Relaxed structures from a DFT study of one HF molecule in hydrogenated amorphous silicon carbonitride (SiCN:H) with 21% H (modelled as Si46N32C26H28)

They can include metastable forms, forms that only their symmetry keeps from distorting, and reference structures, such as a clean host or a free molecule. Many lattices were held, and may come from another functional. Learned potentials proposed many of the starting structures, and made any amorphous part.

A cell of the film with one added HF (26 C, 1 F, 29 H, 32 N and 46 Si atoms), relaxed in r2SCAN+rVV10:
134
Lattice="10.6766 -0.1583 -0.1676 -0.1569 11.6929 0.0446 -0.16 0.0459 11.3852" pbc="T T T"
H 2.212 1.442 0.23
Si 6.575 5.179 0.198
H 1.847 7.654 0.208
Si 3.734 9.566 0.194
C 6.689 11.183 0.196
C 3.667 11.362 0.32
H 1.206 4.707 0.449
H 7.444 0.372 0.458
Si 4.718 3.001 0.518
N 5.634 6.675 0.464
H 1.409 11.11 0.793
H 10.52 7.011 1.248
C 9.472 7.336 1.268
H 7.018 3.117 1.358
C 6.186 3.837 1.375
Si 9.344 9.149 1.442
N 4.89 9.086 1.544
H 9.839 0.642 1.694
N 3.882 2.132 1.769
Si 6.148 10.326 1.817
Si 3.955 0.408 2.025
H 8.941 6.684 1.96
Si 4.989 7.387 1.961
H 2.605 8.03 1.968
Si 1.025 11.179 2.199
H 2.618 6.322 2.311
H 0.497 1.865 2.4
H 5.984 4.083 2.42
C 7.745 9.53 2.389
C 0.044 0.874 2.511
C 3.139 7.261 2.534
N 0.08 9.748 2.456
H 6.259 0.861 2.625
H 3.933 2.652 2.651
H 6.937 6.06 2.714
C 5.636 0.016 2.977
H 3.848 4.804 3.011
H 8.06 10.343 3.08
N 2.517 11.506 3.136
C 6.277 6.736 3.273
Si 7.382 8.262 3.713
H 1.398 4.35 3.813
Si 10.392 8.975 3.847
N 3.922 4.84 4.025
Si 10.255 0.414 4.086
H 8.535 1.947 4.101
H 0.95 8.393 4.225
N 9.055 7.884 4.255
N 8.675 0.975 4.393
Si 2.929 7.685 4.37
H 1.383 2.041 4.689
Si 5.233 5.846 4.673
N 9.989 10.409 4.673
H 6.22 1.989 4.79
F 7.884 3.963 4.82
Si 2.331 4.944 4.81
Si 2.956 11.188 4.812
N 6.457 9.139 4.898
Si 5.85 0.565 4.965
N 4.383 7.211 5.149
C 3.278 9.394 5.089
N 0.641 1.621 5.248
N 1.8 6.594 5.198
H 8.144 3.454 5.638
H 7.51 6.574 5.606
Si 4.913 8.73 5.586
N 4.25 0.501 5.708
Si 8.767 7.282 5.862
N 1.743 11.15 6
Si 8.628 0.818 6.114
H 9.757 2.747 6.241
H 2.101 2.992 6.214
Si 9.978 9.858 6.345
C 2.473 4.001 6.371
C 5.528 5.267 6.442
Si 6.997 9.707 6.463
C 6.907 11.61 6.483
H 6.482 4.751 6.601
N 9.948 6.287 6.643
Si 0.863 7.088 6.581
N 0.641 8.82 6.598
Si 2.161 9.623 6.576
Si 1.043 0.704 6.667
N 8.862 2.491 6.689
C 8.547 8.848 6.935
C 10.058 -0.116 6.953
Si 4.27 4.001 7.059
H 7.683 6.023 7.302
C 5.54 8.846 7.341
Si 4.12 1.012 7.491
N 4.952 2.51 7.663
Si 5.562 6.876 7.722
Si 2.043 4.747 8.071
C 2.187 1.018 8.177
C 7.33 6.532 8.196
Si 6.95 0.334 8.291
C 1.447 6.489 8.255
C 2.78 9.547 8.325
Si 8.923 2.737 8.437
Si 10.233 6.013 8.402
N 3.631 4.569 8.498
Si 8.236 8.06 8.614
Si 4.596 9.817 8.613
Si 9.841 -0.073 8.749
N 7.36 1.995 8.829
N 9.115 4.458 8.757
C 5.016 11.623 8.775
N 10.131 1.616 9.087
Si 1.938 11.036 9.106
N 8.074 11.091 9.143
Si 2.606 7.774 9.204
Si 5.839 2.72 9.256
N 1.248 3.864 9.304
C 4.413 6.933 9.263
Si 1.147 2.149 9.402
Si 7.642 5.173 9.364
C 9.799 7.499 9.524
N 0.313 10.696 9.509
Si 4.379 5.165 9.834
C 6.054 4.422 9.852
C 7.29 8.41 10.238
N 4.698 9.344 10.3
Si 0.056 9.207 10.423
Si 5.541 7.856 10.464
Si 5.114 0.233 10.643
N 5.095 1.975 10.64
Si 7.755 10.176 10.593
C 1.908 8.538 10.914
N 1.633 2.201 11.039
Si 1.896 3.894 10.973
N 7.959 5.657 10.991
Si 8.615 7.216 10.977
N 3.564 4.345 11.193
N 9.388 9.816 11.239

A cell of the film with one added HF (26 C, 1 F, 29 H, 32 N and 46 Si atoms), relaxed in r2SCAN+rVV10:
134
Lattice="10.6766 -0.1583 -0.1676 -0.1569 11.6929 0.0446 -0.16 0.0459 11.3852" pbc="T T T"
F 9.166 2.127 0.151
Si 6.573 5.174 0.197
H 1.849 7.65 0.213
Si 3.736 9.564 0.195
C 6.691 11.184 0.197
H 2.195 1.456 0.252
C 3.668 11.359 0.319
H 7.45 0.374 0.445
H 1.201 4.723 0.427
Si 4.715 2.997 0.513
N 5.628 6.672 0.465
H 1.416 11.097 0.801
H 7.018 3.114 1.338
H 10.516 7.007 1.253
C 9.469 7.336 1.27
C 6.184 3.83 1.371
Si 9.346 9.15 1.447
N 4.893 9.09 1.546
H 9.846 0.636 1.707
N 3.876 2.131 1.765
Si 6.154 10.332 1.816
Si 3.958 0.407 2.026
H 8.934 6.685 1.96
Si 4.986 7.392 1.959
H 2.606 8.049 1.981
Si 1.031 11.173 2.207
H 2.608 6.338 2.312
H 0.492 1.855 2.404
H 5.969 4.073 2.415
C 7.748 9.533 2.393
C 0.052 0.858 2.52
C 3.138 7.272 2.541
N 0.084 9.74 2.464
H 6.267 0.864 2.62
H 3.918 2.655 2.645
H 6.925 6.067 2.7
C 5.642 0.022 2.976
H 3.832 4.823 2.998
H 8.062 10.346 3.082
N 2.527 11.499 3.139
C 6.273 6.739 3.273
Si 7.383 8.266 3.713
H 1.384 4.356 3.813
Si 10.392 8.977 3.855
N 3.91 4.848 4.012
Si 10.266 0.411 4.091
H 8.568 1.947 4.081
H 0.952 8.4 4.24
N 9.055 7.882 4.258
N 8.687 0.984 4.397
Si 2.925 7.689 4.379
H 1.419 1.993 4.674
Si 5.217 5.85 4.667
N 9.988 10.409 4.684
H 6.229 1.999 4.791
Si 2.323 4.947 4.806
Si 2.96 11.188 4.817
N 6.457 9.134 4.902
Si 5.859 0.57 4.967
C 3.28 9.394 5.097
N 0.659 1.616 5.239
N 1.795 6.596 5.2
N 4.377 7.207 5.167
H 7.526 6.56 5.605
Si 4.914 8.729 5.595
N 4.256 0.505 5.707
Si 8.772 7.291 5.869
N 1.748 11.151 6.009
Si 8.634 0.856 6.12
H 9.484 3.001 6.128
H 2.088 2.996 6.197
C 7.074 -0.077 6.434
C 2.478 3.997 6.361
C 5.55 5.242 6.418
Si 9.98 9.866 6.356
Si 7.001 9.714 6.464
H 6.504 4.718 6.581
N 9.949 6.285 6.643
Si 0.864 7.09 6.587
N 0.641 8.822 6.607
Si 2.162 9.623 6.583
Si 1.043 0.71 6.666
N 8.828 2.485 6.716
C 8.548 8.851 6.94
C 10.06 -0.102 6.963
Si 4.276 3.989 7.05
H 7.692 6.016 7.306
C 5.546 8.846 7.345
Si 4.124 1.008 7.493
N 4.954 2.504 7.668
Si 5.571 6.872 7.718
Si 2.048 4.743 8.059
C 2.184 1.015 8.181
C 7.335 6.527 8.196
Si 6.951 0.332 8.29
C 1.446 6.483 8.258
C 2.782 9.543 8.329
Si 8.905 2.746 8.415
Si 10.232 6.009 8.406
N 3.638 4.576 8.482
Si 8.235 8.059 8.618
Si 4.597 9.812 8.617
Si 9.838 -0.085 8.755
N 7.36 1.979 8.845
N 9.122 4.46 8.764
C 5.017 11.617 8.774
Si 1.941 11.032 9.118
N 8.073 11.078 9.14
N 10.11 1.61 9.161
Si 2.608 7.77 9.206
Si 5.845 2.711 9.262
N 1.254 3.852 9.29
C 4.419 6.929 9.257
Si 1.16 2.141 9.403
Si 7.646 5.169 9.37
C 9.799 7.496 9.525
N 0.314 10.691 9.513
Si 4.383 5.16 9.825
C 6.055 4.417 9.852
C 7.291 8.408 10.24
N 4.697 9.337 10.302
Si 0.056 9.202 10.427
Si 5.543 7.851 10.464
Si 5.118 0.23 10.644
N 5.087 1.97 10.638
Si 7.752 10.175 10.598
H 9.516 1.924 10.747
C 1.91 8.533 10.917
N 1.629 2.207 11.042
Si 1.893 3.899 10.964
N 7.954 5.661 10.993
Si 8.614 7.216 10.979
N 3.563 4.343 11.182
N 9.389 9.815 11.243

A cell of the film with one added HF (26 C, 1 F, 29 H, 32 N and 46 Si atoms), relaxed in r2SCAN+rVV10:
134
Lattice="10.6766 -0.1583 -0.1676 -0.1569 11.6929 0.0446 -0.16 0.0459 11.3852" pbc="T T T"
Si 6.564 5.178 0.197
H 1.856 7.644 0.205
Si 3.737 9.562 0.195
C 6.692 11.184 0.195
H 2.178 1.476 0.268
C 3.668 11.358 0.326
H 7.447 0.375 0.45
H 1.193 4.746 0.403
Si 4.696 3.004 0.513
N 5.626 6.676 0.465
H 1.419 11.099 0.794
H 10.521 7.006 1.255
C 9.473 7.33 1.274
H 6.99 3.115 1.369
C 6.164 3.84 1.376
Si 9.348 9.144 1.445
N 4.895 9.091 1.547
H 9.826 0.582 1.675
N 3.866 2.135 1.769
Si 6.152 10.332 1.818
Si 3.956 0.412 2.025
H 8.944 6.678 1.968
Si 4.992 7.394 1.962
H 2.61 8.038 1.98
Si 1.03 11.167 2.198
H 2.624 6.329 2.318
H 0.438 1.849 2.397
H 5.942 4.093 2.415
C 7.751 9.537 2.392
C 0.022 0.841 2.499
C 3.147 7.267 2.542
N 0.087 9.736 2.462
H 6.26 0.87 2.626
H 3.904 2.66 2.649
H 6.942 6.078 2.703
C 5.639 0.024 2.979
H 3.879 4.827 3.001
H 8.065 10.35 3.08
N 2.516 11.513 3.14
C 6.286 6.749 3.273
H 1.5 4.372 3.709
Si 7.387 8.271 3.716
Si 10.396 8.96 3.851
N 3.957 4.85 4.015
Si 10.233 0.37 4.07
H 8.641 1.995 4.122
H 0.956 8.386 4.231
N 9.055 7.879 4.259
N 8.701 1.018 4.417
Si 2.935 7.683 4.379
H 1.537 1.771 4.634
F 10.148 3.636 4.646
Si 5.243 5.86 4.671
N 9.976 10.395 4.675
H 6.229 2 4.797
Si 2.349 4.942 4.777
Si 2.967 11.186 4.812
N 6.461 9.142 4.903
Si 5.861 0.571 4.977
H 0 2.937 5.019
C 3.281 9.395 5.095
N 0.687 1.62 5.188
N 1.806 6.588 5.194
N 4.389 7.212 5.167
H 7.523 6.558 5.607
Si 4.918 8.734 5.596
N 4.254 0.505 5.71
Si 8.772 7.283 5.87
N 1.734 11.163 5.983
Si 8.631 0.866 6.139
H 9.132 3.173 6.108
H 2.121 2.983 6.177
C 2.494 3.992 6.34
C 7.074 -0.078 6.442
C 5.562 5.248 6.424
Si 9.973 9.858 6.354
Si 7.002 9.716 6.47
H 6.516 4.726 6.593
Si 0.865 7.081 6.578
N 0.641 8.821 6.591
Si 2.155 9.632 6.573
Si 1.034 0.706 6.676
N 9.948 6.293 6.652
N 8.817 2.46 6.768
C 8.546 8.846 6.941
C 10.056 -0.111 6.958
Si 4.288 3.989 7.043
H 7.698 6.017 7.313
C 5.547 8.847 7.347
Si 4.126 1.011 7.499
N 4.967 2.503 7.669
Si 5.575 6.873 7.719
Si 2.049 4.736 8.042
C 2.185 1.015 8.177
C 1.45 6.48 8.25
C 7.337 6.528 8.202
Si 6.953 0.333 8.308
C 2.78 9.547 8.319
Si 10.236 6.003 8.406
Si 8.922 2.725 8.461
N 3.639 4.573 8.472
Si 8.241 8.056 8.622
Si 4.596 9.813 8.615
Si 9.842 -0.081 8.759
N 9.12 4.454 8.776
C 5.015 11.617 8.779
N 7.361 1.964 8.915
N 10.126 1.596 9.125
Si 1.939 11.032 9.111
N 8.077 11.066 9.138
Si 2.609 7.768 9.196
Si 5.844 2.71 9.273
N 1.253 3.853 9.277
C 4.419 6.93 9.254
Si 1.139 2.142 9.408
Si 7.645 5.166 9.372
C 9.803 7.49 9.531
N 0.315 10.683 9.509
Si 4.378 5.16 9.817
C 6.051 4.419 9.855
C 7.292 8.403 10.246
N 4.697 9.338 10.3
Si 0.06 9.197 10.425
Si 5.542 7.851 10.463
Si 5.111 0.233 10.647
N 5.072 1.973 10.646
Si 7.757 10.169 10.596
Si 1.886 3.912 10.95
C 1.913 8.53 10.912
N 1.628 2.222 11.043
N 7.952 5.652 11.001
Si 8.616 7.208 10.984
N 3.556 4.353 11.177
N 9.392 9.811 11.244

A cell of the film with one added HF (26 C, 1 F, 29 H, 32 N and 46 Si atoms), relaxed in r2SCAN+rVV10:
134
Lattice="10.6766 -0.1583 -0.1676 -0.1569 11.6929 0.0446 -0.16 0.0459 11.3852" pbc="T T T"
Si 6.549 5.17 0.194
H 1.856 7.64 0.204
Si 3.738 9.56 0.19
C 6.695 11.175 0.19
H 2.15 1.48 0.285
C 3.671 11.353 0.319
H 7.453 0.365 0.444
H 9.084 4.461 0.437
H 1.22 4.772 0.4
Si 4.701 2.992 0.508
N 5.635 6.673 0.456
H 1.412 11.106 0.792
F 9.478 3.772 0.997
H 10.52 6.993 1.251
C 9.472 7.321 1.268
H 7.005 3.125 1.371
C 6.165 3.833 1.372
Si 9.35 9.138 1.441
N 4.897 9.084 1.54
H 9.827 0.622 1.693
N 3.871 2.125 1.764
Si 6.155 10.326 1.813
Si 3.955 0.402 2.022
H 8.943 6.673 1.965
Si 4.99 7.389 1.956
H 2.611 8.042 1.974
Si 1.024 11.177 2.198
H 2.613 6.332 2.305
H 0.46 1.865 2.387
H 5.936 4.092 2.408
C 7.751 9.525 2.386
C 0.034 0.862 2.505
C 3.142 7.265 2.534
N 0.086 9.738 2.453
H 6.262 0.86 2.619
H 3.914 2.649 2.644
H 6.932 6.062 2.697
C 5.64 0.015 2.973
H 3.837 4.82 2.99
H 8.068 10.338 3.075
N 2.518 11.5 3.135
C 6.278 6.735 3.267
Si 7.387 8.261 3.71
H 1.389 4.35 3.801
Si 10.397 8.972 3.846
N 3.916 4.844 4.004
Si 10.258 0.411 4.084
H 8.569 1.951 4.082
H 0.957 8.393 4.226
N 9.059 7.875 4.252
N 8.682 0.986 4.398
Si 2.928 7.684 4.372
H 1.41 1.998 4.667
Si 5.221 5.846 4.66
N 9.986 10.404 4.67
H 6.227 1.994 4.788
Si 2.326 4.939 4.796
Si 2.958 11.186 4.812
N 6.462 9.13 4.897
Si 5.859 0.564 4.968
C 3.283 9.391 5.088
N 0.656 1.609 5.231
N 1.799 6.589 5.192
N 4.381 7.203 5.161
H 7.531 6.549 5.603
Si 4.917 8.726 5.588
N 4.256 0.501 5.705
Si 8.777 7.281 5.862
N 1.746 11.146 6.003
Si 8.632 0.857 6.123
H 9.444 3.012 6.141
H 2.095 2.987 6.188
Si 9.98 9.86 6.343
C 2.487 3.988 6.35
C 5.556 5.237 6.411
Si 7.005 9.71 6.461
C 6.917 11.61 6.481
H 6.511 4.714 6.57
N 9.953 6.275 6.64
Si 0.867 7.083 6.579
N 0.642 8.814 6.594
Si 2.162 9.617 6.574
Si 1.041 0.705 6.663
N 8.8 2.482 6.731
C 8.551 8.84 6.932
C 10.058 -0.116 6.951
Si 4.284 3.98 7.041
H 7.698 6.005 7.31
C 5.55 8.839 7.34
Si 4.124 1.003 7.492
N 4.964 2.497 7.666
Si 5.573 6.867 7.71
Si 2.053 4.734 8.048
C 2.19 1.01 8.177
C 1.453 6.478 8.248
C 7.337 6.52 8.197
Si 6.955 0.323 8.296
C 2.784 9.536 8.321
Si 8.926 2.717 8.441
Si 10.242 5.995 8.402
N 3.645 4.57 8.47
Si 8.244 8.051 8.61
Si 4.598 9.808 8.609
Si 9.846 -0.083 8.748
N 9.128 4.447 8.775
C 5.019 11.611 8.773
N 7.366 1.965 8.878
N 10.133 1.597 9.106
Si 1.941 11.029 9.103
N 8.08 11.063 9.134
C 4.42 6.924 9.249
Si 2.611 7.764 9.197
Si 5.848 2.703 9.261
N 1.256 3.853 9.278
Si 1.146 2.14 9.407
Si 7.649 5.155 9.355
C 9.804 7.482 9.523
N 0.318 10.68 9.504
Si 4.38 5.155 9.815
C 6.059 4.416 9.851
C 7.293 8.39 10.236
N 4.701 9.334 10.296
Si 0.064 9.194 10.419
Si 5.541 7.848 10.453
Si 5.116 0.225 10.641
N 5.087 1.967 10.639
Si 7.759 10.163 10.59
C 1.915 8.524 10.91
N 1.637 2.225 11.039
Si 1.888 3.915 10.954
N 7.976 5.626 11.009
Si 8.619 7.213 10.975
N 3.566 4.346 11.173
N 9.391 9.794 11.235

A cell of the film with one added HF (26 C, 1 F, 29 H, 32 N and 46 Si atoms), relaxed in r2SCAN+rVV10:
134
Lattice="11.1336 0.1343 0.0898 0.134 11.1444 -0.0813 0.0886 -0.0813 11.3627" pbc="T T T"
H 9.972 2.287 0.082
C 9.518 6.225 0.138
H 4.322 6.59 0.222
H 1.14 1.561 0.32
H 10.246 5.436 0.356
Si 7.756 5.876 0.413
H 8.523 1.377 0.509
C 10.948 10.068 0.487
C 4.793 10.614 0.48
Si 1.552 10.29 0.62
N 6.975 7.392 0.842
Si 3.485 1.04 1.004
Si 6.239 3.47 1.023
C 9.683 7.507 1.008
C 8.222 10.191 1.036
C 1.628 0.911 1.054
Si 6.652 11.132 1.123
Si 4.093 8.833 1.264
N 7.593 4.5 1.483
N 6.405 1.801 1.557
Si 8.01 8.487 1.634
Si 9.833 10.538 1.836
H 4.96 5.324 1.866
H 1.045 6.178 1.945
C 2.451 9.396 2.01
H 3.959 3.919 2.152
C 4.996 4.274 2.205
N 10.245 0.916 2.58
Si 10.118 7.214 2.68
N 6.311 10.839 2.729
Si 0.907 1.217 2.76
C 3.761 1.258 2.82
N 0.508 6.326 2.798
N 4.813 8.209 2.753
Si 5.545 1.226 3
Si 8.413 4.588 3.079
N 10.455 9.066 3.129
N 1.656 2.964 3.237
N 9.873 3.717 3.188
Si 3.234 10.683 3.33
N 8.827 6.248 3.393
Si 1.122 9.242 3.399
Si 5.867 9.431 3.47
C 7.543 8.637 3.629
Si 9.662 2.036 3.692
C 1.466 10.965 3.898
Si 5.528 4.53 4.044
Si 3.092 2.47 4.133
Si 0.308 3.725 4.092
N 3.023 6.126 4.086
H 10.068 9.285 4.059
H 8.148 9.441 4.062
Si 4.329 7.263 4.182
Si 1.37 6.521 4.256
Si 7.601 6.98 4.426
C 5.843 6.309 4.495
C 4.522 10.176 4.534
N 5.747 1.53 4.641
C 7.248 3.946 4.562
N 11.024 2.301 4.755
N 1.273 8.18 4.766
N 8.651 1.422 5.005
C 4.214 3.769 5.213
Si 7.138 2.197 5.304
C 0.929 5.108 5.431
Si 4.52 0.626 5.509
N 2.903 1.392 5.522
Si 2.907 5.031 5.477
H 5.793 6.154 5.588
Si 1.47 0.351 5.719
H 10.066 4.342 6.046
N 8.21 6.449 6.004
C 3.9 7.93 6.036
Si 9.989 1.99 6.055
H 6.42 8.88 6.113
Si 5.002 9.373 6.116
Si 7.792 4.748 6.242
Si 2.132 8.506 6.282
C 9.373 3.698 6.605
N 11.168 0.925 6.746
H 4.199 7.114 6.702
N 2.237 10.193 6.657
H 3.148 5.595 6.826
H 7.877 6.999 6.799
N 6.483 2.164 6.949
H 10.139 9.393 6.931
Si 5.283 3.457 7.023
C 5.033 11.007 7.037
Si 0.554 5.821 7.398
N 6.46 4.693 7.476
H 8.702 0.061 7.578
C 1.063 7.68 7.626
Si 3.35 10.848 7.877
Si 6.316 0.739 7.954
H 2.457 2.046 8.079
H 1.571 4.996 8.105
Si 10.807 9.093 8.232
Si 0.377 0.852 8.324
Si 9.775 3.887 8.344
C 8.05 0.264 8.443
N 4.375 3.156 8.468
N 10.255 5.546 8.513
H 1.722 7.571 8.509
C 2.176 1.128 8.598
H 3.558 3.754 8.6
N 10.515 2.363 8.902
N 3.937 9.785 9.097
N 11.121 10.663 9.065
N 8.347 3.522 9.221
Si 6.92 4.489 9.263
Si 8.83 1.868 9.432
C 9.619 8.347 9.482
N 5.632 0.876 9.585
Si 9.258 6.534 9.631
H 2.377 1.295 9.66
H 3.228 9.392 9.711
Si 8.341 9.844 9.659
C 7.348 6.124 9.926
N 6.675 9.248 9.935
Si 4.952 2.424 9.97
H 0.32 2.935 9.96
Si 5.279 10.389 10.052
H 3.771 7.614 10.372
F 0.909 3.428 10.581
N 6.063 3.59 10.599
Si 6.348 7.627 10.63
Si 10.119 10.877 10.551
H 0.819 7.494 10.716
H 2.289 9.777 10.744
C 9.369 1.431 11.107
Si 10.679 8.346 11.141
N 3.796 2.204 11.197
C 4.512 7.525 11.172
H 3.048 2.897 11.254

A cell of the film with one added HF (26 C, 1 F, 29 H, 32 N and 46 Si atoms), relaxed in r2SCAN+rVV10:
134
Lattice="11.3335 0.0023 -0.0803 0.0021 11.3326 0.0532 -0.0801 0.0533 11.3846" pbc="T T T"
C 6.925 3.204 0.131
H 10.317 8.054 0.111
N 0.322 1.182 0.206
H 0.266 5.023 0.398
Si 2.723 4.602 0.6
H 6.823 4.144 0.684
Si 10.492 4.103 0.814
H 2.679 10.921 0.818
H 8.415 5.516 0.94
C 2.529 2.891 1.051
N 7.052 0.031 1.273
N 4.887 1.453 1.327
N 9.172 1.543 1.346
Si 6.517 1.789 1.421
C 10.168 10.435 1.446
Si 10.854 1.145 1.645
H 1.546 3.054 1.645
C 9.056 4.977 1.647
N 11.199 3.055 1.955
Si 8.636 11.324 1.966
C 2.588 5.49 2.238
H 10.546 9.714 2.189
Si 3.722 2.207 2.322
H 9.552 5.743 2.272
H 1.626 6.027 2.287
H 3.365 6.26 2.364
H 6.575 8.224 2.429
N 7.027 2.595 2.823
H 1.955 0.651 2.861
N 2.964 0.789 2.907
Si 8.071 4.085 3.007
H 6.073 5.355 2.977
H 8.247 8.307 3.013
C 7.194 8.33 3.331
H 2.3 8.468 3.338
C 11.198 0.943 3.598
Si 10.929 2.854 3.611
N 4.208 3.376 3.619
C 6.755 5.133 3.826
F 11.016 5.951 3.795
C 8.283 11.268 3.768
Si 2.733 4.394 3.878
N 4.939 9.985 3.935
Si 7.867 1.783 4.131
Si 6.76 10.004 4.108
Si 3.768 11.311 4.249
C 9.157 3.197 4.262
N 2.509 8.493 4.335
C 1.312 3.313 4.538
Si 10.115 11.007 4.491
Si 6.912 6.934 4.567
Si 5.694 3.688 4.672
H 10.734 5.489 4.69
H 4.661 0.993 4.799
H 2.357 6.44 4.847
Si 4.205 8.655 4.851
N 10.849 9.392 4.886
Si 1.2 1.379 4.996
N 2.921 5.614 5.096
N 5.22 7.218 5.113
N 6.74 2.264 5.42
C 2.259 11.166 5.395
Si 1.327 9.266 5.455
N 8.318 7.234 5.663
N 6.929 10.082 5.834
N 10.489 4.785 5.924
Si 9.84 8.217 5.87
N 9.678 0.181 6.014
Si 8.986 3.917 5.999
Si 4.286 6.022 6.054
H 10.897 7.255 6.13
Si 0.657 3.833 6.227
N 5.14 4.537 6.158
C 4.079 9.269 6.547
C 0.459 2.018 6.648
H 10.555 5.529 6.619
Si 8.371 10.567 6.644
H 3.332 3.076 6.717
N 7.754 4.886 6.873
N 1.527 8.506 6.968
Si 5.67 10.037 7.021
Si 3.071 10.801 7.009
Si 10.181 1.436 7.071
Si 7.368 1.897 7.068
N 8.954 2.602 7.081
Si 8.377 6.43 7.255
H 1.573 5.825 7.385
C 9.145 9.097 7.439
Si 6.197 4.351 7.508
N 7.697 0.302 7.713
C 3.181 2.72 7.741
C 1.199 4.853 7.714
H 9.798 6.395 7.651
N 3.857 6.642 7.708
Si 3.061 8.252 7.658
C 4.629 11.366 7.89
Si 1.649 1.679 8.021
H 10.091 9.365 7.98
C 6.237 2.683 8.158
Si 4.634 1.778 8.331
H 0.259 5.047 8.256
C 1.758 11.166 8.308
N 6.216 9.254 8.49
N 7.727 7.012 8.738
C 10.302 0.818 8.833
Si 7.83 8.713 8.833
Si 0.106 10.775 8.832
Si 2.264 3.942 8.904
N 5.596 4.888 9.103
Si 8.645 0.162 9.161
H 6.977 6.496 9.193
Si 4.357 6.062 9.292
N 3.329 9.062 9.326
Si 4.868 9.995 9.274
H 7.083 1.633 9.559
C 1.281 2.554 9.623
Si 5.884 3.284 9.903
Si 2.132 10.201 9.914
N 4.592 2.081 10.077
Si 10.952 2.084 10.128
H 2.141 6.033 10.133
H 4.843 7.162 10.15
C 2.892 5.218 10.22
N 0.346 9.802 10.197
C 8.477 9.852 10.201
C 7.746 1.165 10.272
N 9.86 3.29 10.743
N 5.414 10.712 10.722
C 2.755 0.069 11.145
Si 7.082 10.945 11.07
Si 4.443 0.751 11.183
Si 1.835 1.687 11.187
Si 10.167 9.563 11.201
Si 8.484 2.421 11.32

A cell of the film with one added HF (26 C, 1 F, 29 H, 32 N and 46 Si atoms), relaxed in r2SCAN+rVV10:
134
Lattice="11.3335 0.0023 -0.0803 0.0021 11.3326 0.0532 -0.0801 0.0533 11.3846" pbc="T T T"
C 6.927 3.207 0.136
H 10.315 8.055 0.113
N 0.32 1.193 0.208
H 0.243 5.04 0.397
Si 2.751 4.597 0.599
H 6.833 4.148 0.689
Si 10.492 4.104 0.816
H 2.696 10.901 0.805
H 8.443 5.573 1.016
C 2.533 2.889 1.051
N 7.051 0.026 1.273
N 4.888 1.443 1.328
N 9.172 1.544 1.349
Si 6.516 1.788 1.421
C 10.17 10.437 1.441
Si 10.854 1.143 1.647
H 1.554 3.061 1.645
C 9.075 4.984 1.691
F 4.033 8.835 1.727
N 11.197 3.068 1.965
Si 8.637 11.322 1.962
C 2.6 5.486 2.236
H 1.638 6.027 2.245
H 10.554 9.72 2.185
Si 3.724 2.201 2.321
H 9.584 5.726 2.34
H 3.358 6.277 2.351
H 6.561 8.202 2.422
H 4.458 9.363 2.455
N 7.025 2.587 2.826
H 1.958 0.645 2.86
N 2.968 0.784 2.912
Si 8.067 4.071 3.031
H 6.071 5.343 2.981
H 8.235 8.295 2.998
C 7.183 8.316 3.321
H 2.352 8.514 3.324
C 11.196 0.941 3.595
Si 10.918 2.85 3.621
N 4.209 3.363 3.623
C 6.749 5.124 3.834
C 8.282 11.256 3.764
Si 2.739 4.386 3.879
N 4.921 9.959 3.886
Si 7.858 1.771 4.137
Si 6.777 9.995 4.099
C 9.148 3.173 4.274
N 2.502 8.485 4.334
Si 3.746 11.311 4.265
C 1.309 3.317 4.535
Si 10.115 11.005 4.49
Si 6.906 6.926 4.57
Si 5.69 3.677 4.682
H 4.675 0.95 4.826
H 2.412 6.464 4.808
Si 4.194 8.633 4.869
N 10.845 9.388 4.879
Si 1.191 1.387 5
N 2.93 5.617 5.085
N 5.217 7.212 5.119
N 6.72 2.244 5.419
C 2.245 11.164 5.4
Si 1.324 9.267 5.453
N 8.303 7.243 5.661
N 6.913 10.091 5.823
N 10.481 4.756 5.94
Si 9.832 8.212 5.869
N 9.673 0.178 6.011
Si 9.005 3.92 6.011
Si 4.287 6.012 6.061
H 10.891 7.231 6.052
Si 0.629 3.858 6.218
N 5.137 4.528 6.165
H 10.567 5.575 6.532
C 4.081 9.281 6.542
C 0.453 2.025 6.645
Si 8.363 10.566 6.637
H 3.326 3.075 6.718
N 7.753 4.885 6.874
N 1.53 8.505 6.962
Si 5.669 10.047 7.027
Si 3.064 10.805 7.016
Si 10.175 1.439 7.068
Si 7.358 1.89 7.067
N 8.936 2.589 7.081
Si 8.379 6.427 7.251
H 1.61 5.826 7.366
C 9.141 9.096 7.43
Si 6.203 4.35 7.512
H 9.801 6.417 7.629
N 7.686 0.291 7.712
C 3.176 2.72 7.742
C 1.212 4.868 7.704
N 3.864 6.647 7.707
Si 3.063 8.255 7.656
C 4.622 0.037 7.841
Si 1.64 1.686 8.017
H 10.082 9.385 7.967
C 6.233 2.681 8.162
H 0.274 5.092 8.238
Si 4.628 1.782 8.335
C 1.753 11.17 8.31
N 6.214 9.251 8.486
N 7.731 7.01 8.737
C 10.298 0.823 8.834
Si 7.829 8.71 8.829
Si 0.105 10.782 8.836
Si 2.259 3.948 8.898
N 5.601 4.891 9.105
Si 8.641 0.162 9.158
H 6.982 6.494 9.193
Si 4.362 6.067 9.294
N 3.326 9.063 9.317
Si 4.866 9.991 9.278
H 7.08 1.633 9.562
C 1.276 2.561 9.622
Si 5.884 3.287 9.906
Si 2.132 10.199 9.917
N 4.59 2.088 10.083
Si 10.948 2.092 10.127
H 2.154 6.037 10.15
C 2.9 5.215 10.22
H 4.842 7.168 10.15
N 0.344 9.803 10.198
C 8.477 9.851 10.196
C 7.746 1.165 10.273
N 9.854 3.297 10.749
N 5.418 10.721 10.713
C 2.753 0.072 11.14
Si 7.081 10.944 11.067
Si 4.441 0.749 11.179
Si 1.834 1.688 11.183
Si 10.168 9.564 11.196
Si 8.482 2.419 11.322
